Relaxed crystal structures

LiPd2H (R-3m), relaxed in r2SCAN:
{"group": "R-3m", "cell": {"a": 2.808, "c": 20.006}, "sites": [["Li", "3a", 0, 0, 0], ["H", "3b", 0, 0, 0.5], ["Pd", "6c", 0, 0, 0.227]]}

PdH (P42/mmc), relaxed in r2SCAN:
{"group": "P4_2/mmc", "cell": {"a": 2.89, "c": 4.481}, "sites": [["Pd", "2c", 0, 0.5, 0], ["H", "2e", 0, 0, 0.25]]}
